Relaxed structures: Al0.1875Ga0.8125N/In0.1875Al0.0625Ga0.75N on Al0.1875Ga0.8125N(0001)

Each layer is strained to the substrate's lattice, and an alloy is one quasirandom cell.

Bulk In0.1875Al0.0625Ga0.75N, strained in its (0001) plane (1 Al, 12 Ga, 3 In and 16 N atoms), relaxed in r2SCAN+rVV10:
32
Lattice="6.334 0 0 -3.167 5.4854 0 0 0 10.6818" pbc="T T T"
N 1.682 0.818 0.578
N -0.04 3.765 0.633
N 3.207 3.663 0.708
N 4.665 0.864 0.806
Al -1.572 4.578 1.31
In 0.051 1.83 1.421
Ga 3.142 1.817 1.381
Ga 1.572 4.547 1.375
N -1.582 4.585 3.229
N 3.14 1.82 3.335
N 1.573 4.559 3.351
N 0.008 1.821 3.516
Ga 4.724 0.915 4.023
Ga -0.032 3.675 4.017
Ga 3.189 3.658 3.959
Ga 1.594 0.884 4.055
N -0.103 3.627 5.94
N 3.273 3.613 5.891
N 1.59 0.897 6.008
N 4.739 1.012 5.964
Ga 0.002 1.845 6.629
Ga 3.162 1.851 6.639
In 1.597 4.549 6.698
Ga -1.592 4.559 6.68
N 0.093 1.895 8.594
N 3.078 1.906 8.582
N -1.593 4.564 8.653
N 1.596 4.468 8.788
Ga 1.597 0.92 9.297
In 4.743 0.953 9.4
Ga 3.181 3.647 9.403
Ga -0.012 3.662 9.366

A superlattice of the two layers (8 Al, 36 Ga, 4 In and 48 N atoms), relaxed in r2SCAN:
96
Lattice="6.334 0 0 -3.167 5.4854 0 0 0 31.4622" pbc="T T T"
N 3.162 3.611 0.614
N 1.585 0.936 0.68
N 4.727 0.94 0.67
N -0.015 3.627 0.655
Al -0.012 1.82 1.239
Al 3.159 1.826 1.269
Ga -1.6 4.56 1.29
Ga 1.58 4.562 1.275
N -0.007 1.823 3.135
N 3.161 1.869 3.167
N -1.627 4.543 3.235
N 1.615 4.543 3.226
Ga 1.576 0.918 3.822
Ga 4.745 0.916 3.82
Ga -0.004 3.642 3.834
Al 3.16 3.643 3.84
N 3.164 3.648 5.734
N 1.58 0.912 5.774
N 4.749 0.911 5.772
N -0.002 3.648 5.784
Ga -0.003 1.82 6.431
Ga 3.165 1.826 6.419
Ga -1.591 4.565 6.416
Ga 1.587 4.565 6.417
N 0.001 1.82 8.38
N 3.169 1.821 8.369
N -1.583 4.57 8.375
N 1.585 4.57 8.375
Ga 1.586 0.912 9.036
Ga 4.751 0.912 9.038
Ga 3.168 3.649 9.017
Ga 0.002 3.651 9.024
N 1.589 0.951 11.002
N 4.754 0.95 11.005
N 0.005 3.614 10.979
N 3.171 3.611 10.961
Al 0.006 1.824 11.602
Al 3.171 1.831 11.599
Ga -1.585 4.563 11.599
Ga 1.595 4.562 11.603
N 0.008 1.83 13.501
N 3.172 1.88 13.494
N -1.618 4.545 13.544
N 1.633 4.543 13.552
Ga 4.742 0.911 14.145
Ga 1.606 0.91 14.15
Ga 0.006 3.669 14.167
Al 3.176 3.651 14.183
N 1.681 0.825 16.086
N 4.664 0.863 16.075
N 3.207 3.676 16.106
N -0.026 3.778 16.105
In 0.012 1.824 16.827
Ga 3.169 1.825 16.776
Al -1.573 4.578 16.756
Ga 1.587 4.573 16.784
N 3.166 1.826 18.746
N -1.577 4.585 18.672
N 1.586 4.58 18.771
N 0.012 1.827 18.932
Ga -0.02 3.681 19.435
Ga 3.194 3.662 19.385
Ga 1.607 0.895 19.461
Ga 4.736 0.925 19.464
N 3.274 3.618 21.327
N 1.595 0.907 21.431
N 4.745 1.019 21.408
N -0.095 3.633 21.369
Ga 0.01 1.852 22.063
Ga 3.163 1.857 22.074
Ga -1.586 4.567 22.105
In 1.601 4.554 22.136
N 0.097 1.901 24.038
N 3.077 1.911 24.027
N -1.591 4.571 24.093
N 1.596 4.474 24.233
Ga 1.598 0.924 24.746
In 4.745 0.961 24.838
Ga -0.013 3.668 24.809
Ga 3.183 3.653 24.844
N 1.675 0.82 26.724
N 3.205 3.666 26.84
N -0.047 3.768 26.768
N 4.662 0.868 26.933
Ga 3.14 1.821 27.512
Ga 1.569 4.55 27.495
Al -1.577 4.579 27.453
In 0.041 1.836 27.56
N -1.591 4.575 29.391
N 3.138 1.82 29.476
N 1.565 4.555 29.474
N -0.01 1.82 29.665
Ga 3.164 3.655 30.114
Ga 1.588 0.888 30.186
Ga 4.712 0.895 30.166
Ga -0.024 3.676 30.168

A superlattice of the two layers (5 Al, 39 Ga, 4 In and 48 N atoms), relaxed in r2SCAN:
96
Lattice="6.334 0 0 -3.167 5.4854 0 0 0 31.4622" pbc="T T T"
N -0.016 1.831 0.572
N 3.157 1.877 0.608
N -1.635 4.546 0.617
N 1.608 4.549 0.784
Ga 1.57 0.917 1.237
Ga 4.739 0.934 1.282
Ga -0.028 3.646 1.287
Al 3.169 3.649 1.294
N 1.577 0.913 3.197
N 4.746 0.923 3.226
N -0.014 3.649 3.232
N 3.174 3.648 3.181
Ga 1.586 4.567 3.843
Ga -0.001 1.823 3.873
Ga 3.159 1.829 3.861
Ga -1.593 4.572 3.866
N 0.001 1.823 5.817
N 3.163 1.825 5.806
N -1.587 4.575 5.816
N 1.584 4.571 5.803
Ga 1.584 0.916 6.473
Ga 4.747 0.913 6.463
Ga 0.001 3.656 6.455
Ga 3.164 3.653 6.455
N 1.588 0.952 8.431
N 4.749 0.951 8.424
N 0.002 3.617 8.405
N 3.168 3.614 8.398
Al 0.001 1.825 9.015
Al 3.17 1.829 9.026
Ga -1.585 4.567 9.032
Ga 1.588 4.568 9.031
N 0.002 1.828 10.9
N 3.173 1.87 10.919
N -1.615 4.549 10.979
N 1.623 4.55 10.977
Ga 1.589 0.921 11.57
Ga 4.754 0.919 11.578
Ga 0.005 3.649 11.587
Al 3.17 3.648 11.583
N 1.59 0.919 13.514
N 4.756 0.916 13.526
N 0.008 3.654 13.532
N 3.17 3.654 13.476
Ga 0.009 1.825 14.173
Ga 3.17 1.832 14.164
Ga -1.584 4.573 14.15
Ga 1.596 4.569 14.172
N 0.013 1.826 16.116
N 3.168 1.828 16.11
N -1.578 4.584 16.094
N 1.592 4.576 16.134
Ga 1.591 0.913 16.78
Ga 4.758 0.933 16.769
Ga -0.011 3.656 16.751
Ga 3.191 3.656 16.751
N 1.59 0.911 18.747
N 4.759 1.024 18.714
N -0.09 3.614 18.683
N 3.273 3.615 18.675
Ga 0.014 1.847 19.4
Ga 3.168 1.85 19.389
Ga -1.579 4.564 19.415
In 1.594 4.56 19.444
N 3.083 1.902 21.337
N 0.099 1.895 21.362
N -1.584 4.566 21.4
N 1.598 4.469 21.539
Ga 1.603 0.917 22.053
Ga 3.187 3.648 22.144
Ga -0.009 3.666 22.119
In 4.746 0.951 22.154
N 1.681 0.816 24.02
N 3.207 3.664 24.14
N -0.041 3.767 24.073
N 4.665 0.864 24.246
Al -1.574 4.578 24.748
Ga 3.141 1.819 24.811
Ga 1.573 4.546 24.806
In 0.051 1.832 24.852
N -1.589 4.582 26.675
N 3.132 1.82 26.769
N 1.568 4.555 26.787
N 0.003 1.819 26.951
Ga 4.716 0.913 27.442
Ga 3.18 3.653 27.4
Ga 1.59 0.886 27.491
Ga -0.037 3.671 27.454
N 3.256 3.605 29.341
N 4.723 1.008 29.379
N -0.111 3.621 29.385
N 1.582 0.901 29.456
Ga -0.024 1.831 30.059
Ga 3.163 1.84 30.093
Ga -1.603 4.557 30.109
In 1.583 4.561 30.132
